Relaxed surfaces of BiYS3 (Pnma)

Miller indices refer to the conventional cell with roughly a = 7.5 Å, b = 10.0 Å, c = 6.8 Å. A slab's termination, or an adsorbate's site, needn't be the most stable one. Unless it was free, the lattice is the bulk crystal's, which may come from another functional.

A (100) slab (8 Bi, 24 S and 8 Y atoms), relaxed in r2SCAN+rVV10 with the first 20 atoms held:
40
Lattice="6.7476 0 0 0 9.9426 0 0 0 29.1361" pbc="T T F"
S 4.485 5.645 11.372
S 4.485 9.269 11.372
S 1.02 7.457 12.229
Bi 3.258 2.486 12.393
Y 0 0 12.707
Y 0 4.971 12.707
Bi 3.489 7.457 13.021
S 5.728 2.486 13.185
S 2.262 0.673 14.042
S 2.262 4.298 14.042
S 5.636 5.645 15.094
S 5.636 9.269 15.094
S 2.354 7.457 15.951
Bi 0.115 2.486 16.115
Y 3.374 0 16.429
Y 3.374 4.971 16.429
Bi 6.632 7.457 16.743
S 4.394 2.486 16.907
S 1.111 0.673 17.764
S 1.111 4.298 17.764
S 5.634 5.461 7.694
S 5.634 9.453 7.694
S 2.283 7.457 8.204
Bi 6.658 2.486 8.727
Y 3.41 5.156 9.052
Bi 6.557 7.457 9.092
Y 3.41 9.758 9.052
S 4.165 2.486 9.317
S 1.107 0.732 10.315
S 1.107 4.239 10.315
S 4.481 5.703 18.821
S 4.481 9.211 18.821
S 0.792 7.457 19.82
Bi 3.183 2.486 20.044
Y 0.036 0.185 20.084
Y 0.036 4.787 20.084
Bi 3.285 7.457 20.409
S 5.656 2.486 20.932
S 2.26 0.49 21.442
S 2.26 4.482 21.442

A (100) slab (8 Bi, 24 S and 8 Y atoms), relaxed in r2SCAN+rVV10 with the first 20 atoms held:
40
Lattice="6.7476 0 0 0 9.9426 0 0 0 29.1361" pbc="T T F"
S 5.634 5.461 6.444
S 5.634 9.453 6.444
S 2.283 7.457 6.954
Bi 6.658 2.486 7.477
Y 3.41 5.156 7.802
Bi 6.557 7.457 7.842
Y 3.41 9.758 7.802
S 4.165 2.486 8.067
S 1.107 0.732 9.065
S 1.107 4.239 9.065
S 4.485 5.645 10.122
S 4.485 9.269 10.122
S 1.02 7.457 10.979
Bi 3.258 2.486 11.143
Y 0 0 11.457
Y 0 4.971 11.457
Bi 3.489 7.457 11.771
S 5.728 2.486 11.935
S 2.262 0.673 12.792
S 2.262 4.298 12.792
S 5.621 5.652 13.824
S 5.621 9.262 13.824
S 2.356 7.457 14.729
Bi 0.071 2.486 14.753
Y 3.397 0.001 15.203
Y 3.397 4.97 15.203
Bi 6.606 7.457 15.502
S 4.413 2.486 15.668
S 1.068 0.659 16.418
S 1.068 4.313 16.418
S 4.485 5.711 17.58
S 4.485 9.203 17.58
S 0.792 7.457 18.56
Y 0.059 0.198 18.772
Bi 3.196 2.486 18.774
Y 0.059 4.773 18.772
Bi 3.277 7.457 19.169
S 5.668 2.486 19.652
S 2.263 0.494 20.165
S 2.263 4.477 20.165

A (100) slab with H added as an adsorbate (8 Bi, 1 H, 24 S and 8 Y atoms, net moment 0.3 μB), relaxed in r2SCAN+rVV10 with the first 20 atoms held:
41
Lattice="6.7476 0 0 0 9.9426 0 0 0 29.1361" pbc="T T F"
S 5.634 5.461 6.444
S 5.634 9.453 6.444
S 2.283 7.457 6.954
Bi 6.658 2.486 7.477
Y 3.41 5.156 7.802
Bi 6.557 7.457 7.842
Y 3.41 9.758 7.802
S 4.165 2.486 8.067
S 1.107 0.732 9.065
S 1.107 4.239 9.065
S 4.485 5.645 10.122
S 4.485 9.269 10.122
S 1.02 7.457 10.979
Bi 3.258 2.486 11.143
Y 0 0 11.457
Y 0 4.971 11.457
Bi 3.489 7.457 11.771
S 5.728 2.486 11.935
S 2.262 0.673 12.792
S 2.262 4.298 12.792
S 5.553 5.749 13.779
S 5.736 9.318 13.909
S 2.345 7.449 14.717
Bi 0.107 2.364 14.785
Y 3.4 9.924 15.142
Y 3.383 4.971 15.243
Bi 6.62 7.383 15.521
S 4.408 2.476 15.574
S 0.979 4.369 16.352
S 1.197 0.673 16.567
S 4.661 9.393 17.453
S 4.343 5.604 17.634
Bi 3.406 2.139 18.594
Y 6.629 4.771 18.707
Y 0.132 9.922 18.888
Bi 3.322 7.834 19.105
S 0.491 7.312 19.163
S 5.766 2.361 19.664
S 2.258 4.084 20.136
S 2.447 0.348 20.212
H 1.711 3.199 20.995

A (100) slab with H added as an adsorbate (8 Bi, 1 H, 24 S and 8 Y atoms, net moment 0.3 μB), relaxed in r2SCAN+rVV10 with the first 20 atoms held:
41
Lattice="6.7476 0 0 0 9.9426 0 0 0 29.1361" pbc="T T F"
S 5.634 5.461 6.444
S 5.634 9.453 6.444
S 2.283 7.457 6.954
Bi 6.658 2.486 7.477
Y 3.41 5.156 7.802
Bi 6.557 7.457 7.842
Y 3.41 9.758 7.802
S 4.165 2.486 8.067
S 1.107 0.732 9.065
S 1.107 4.239 9.065
S 4.485 5.645 10.122
S 4.485 9.269 10.122
S 1.02 7.457 10.979
Bi 3.258 2.486 11.143
Y 0 0 11.457
Y 0 4.971 11.457
Bi 3.489 7.457 11.771
S 5.728 2.486 11.935
S 2.262 0.673 12.792
S 2.262 4.298 12.792
S 5.587 5.669 13.794
S 5.599 9.26 13.803
Bi 0.046 2.472 14.735
S 2.393 7.455 14.713
Y 3.406 0.02 15.221
Y 3.407 4.946 15.222
Bi 6.659 7.455 15.448
S 4.437 2.483 15.799
S 1.02 0.575 16.334
S 1.013 4.387 16.322
S 4.364 5.677 17.675
S 4.365 9.235 17.675
S 0.777 7.451 18.486
Y 0.01 0.156 18.693
Y 0.012 4.803 18.685
Bi 2.567 2.478 19.004
Bi 3.219 7.456 19.229
S 5.594 2.482 19.616
S 1.963 0.408 20.411
S 1.964 4.552 20.405
H 6.271 2.49 20.787

A (100) slab (8 Bi, 24 S and 8 Y atoms), relaxed in HSE06+D4 with the first 20 atoms held:
40
Lattice="6.7476 0 0 0 9.9426 0 0 0 29.1361" pbc="T T F"
S 5.634 5.461 6.444
S 5.634 9.453 6.444
S 2.283 7.457 6.954
Bi 6.658 2.486 7.477
Y 3.41 5.156 7.802
Bi 6.557 7.457 7.842
Y 3.41 9.758 7.802
S 4.165 2.486 8.067
S 1.107 0.732 9.065
S 1.107 4.239 9.065
S 4.485 5.645 10.122
S 4.485 9.269 10.122
S 1.02 7.457 10.979
Bi 3.258 2.486 11.143
Y 0 0 11.457
Y 0 4.971 11.457
Bi 3.489 7.457 11.771
S 5.728 2.486 11.935
S 2.262 0.673 12.792
S 2.262 4.298 12.792
S 5.615 5.664 13.791
S 5.615 9.249 13.791
Bi 0.088 2.486 14.711
S 2.368 7.457 14.698
Y 3.408 0.003 15.167
Y 3.408 4.968 15.167
Bi 6.625 7.457 15.436
S 4.433 2.486 15.604
S 1.071 0.653 16.344
S 1.071 4.318 16.344
S 4.512 5.723 17.512
S 4.512 9.191 17.512
S 0.828 7.457 18.458
Y 0.078 0.194 18.69
Bi 3.216 2.486 18.665
Y 0.078 4.777 18.69
Bi 3.297 7.457 19.068
S 5.682 2.486 19.524
S 2.284 0.508 20.047
S 2.284 4.463 20.047

A (100) slab with H added as an adsorbate (8 Bi, 1 H, 24 S and 8 Y atoms, net moment 1 μB), relaxed in HSE06+D4 with the first 20 atoms held:
41
Lattice="6.7476 0 0 0 9.9426 0 0 0 29.1361" pbc="T T F"
S 5.634 5.461 6.444
S 5.634 9.453 6.444
S 2.283 7.457 6.954
Bi 6.658 2.486 7.477
Y 3.41 5.156 7.802
Bi 6.557 7.457 7.842
Y 3.41 9.758 7.802
S 4.165 2.486 8.067
S 1.107 0.732 9.065
S 1.107 4.239 9.065
S 4.485 5.645 10.122
S 4.485 9.269 10.122
S 1.02 7.457 10.979
Bi 3.258 2.486 11.143
Y 0 0 11.457
Y 0 4.971 11.457
Bi 3.489 7.457 11.771
S 5.728 2.486 11.935
S 2.262 0.673 12.792
S 2.262 4.298 12.792
S 5.551 5.768 13.747
S 5.745 9.304 13.88
S 2.354 7.455 14.686
Bi 0.119 2.379 14.761
Y 3.423 9.924 15.102
Y 3.394 4.975 15.205
S 4.415 2.483 15.493
Bi 6.637 7.382 15.462
S 0.98 4.39 16.282
S 1.224 0.699 16.509
S 4.691 9.428 17.375
S 4.358 5.577 17.567
Bi 3.434 2.092 18.449
Y 6.628 4.742 18.634
Y 0.12 9.924 18.801
Bi 3.129 7.809 18.9
S 0.428 7.286 19.159
S 5.761 2.337 19.565
S 2.257 4.019 19.992
S 2.449 0.312 20.066
H 1.734 3.142 20.87

A (100) slab with H added as an adsorbate (8 Bi, 1 H, 24 S and 8 Y atoms), relaxed in HSE06+D4 with the first 20 atoms held:
41
Lattice="6.7476 0 0 0 9.9426 0 0 0 29.1361" pbc="T T F"
S 5.634 5.461 6.444
S 5.634 9.453 6.444
S 2.283 7.457 6.954
Bi 6.658 2.486 7.477
Y 3.41 5.156 7.802
Bi 6.557 7.457 7.842
Y 3.41 9.758 7.802
S 4.165 2.486 8.067
S 1.107 0.732 9.065
S 1.107 4.239 9.065
S 4.485 5.645 10.122
S 4.485 9.269 10.122
S 1.02 7.457 10.979
Bi 3.258 2.486 11.143
Y 0 0 11.457
Y 0 4.971 11.457
Bi 3.489 7.457 11.771
S 5.728 2.486 11.935
S 2.262 0.673 12.792
S 2.262 4.298 12.792
S 5.56 5.771 13.747
S 5.753 9.318 13.889
S 2.368 7.45 14.691
Bi 0.128 2.358 14.761
Y 3.421 9.926 15.096
Y 3.405 4.964 15.186
S 4.436 2.473 15.531
Bi 6.655 7.387 15.478
S 1 4.377 16.278
S 1.228 0.687 16.511
S 4.69 9.372 17.38
S 4.396 5.603 17.548
Bi 3.436 2.116 18.511
Y 6.673 4.793 18.626
Y 0.172 9.917 18.823
S 0.568 7.337 18.989
Bi 3.527 7.767 19.032
S 5.8 2.37 19.54
S 2.293 4.078 20.021
S 2.502 0.329 20.101
H 1.749 3.21 20.896
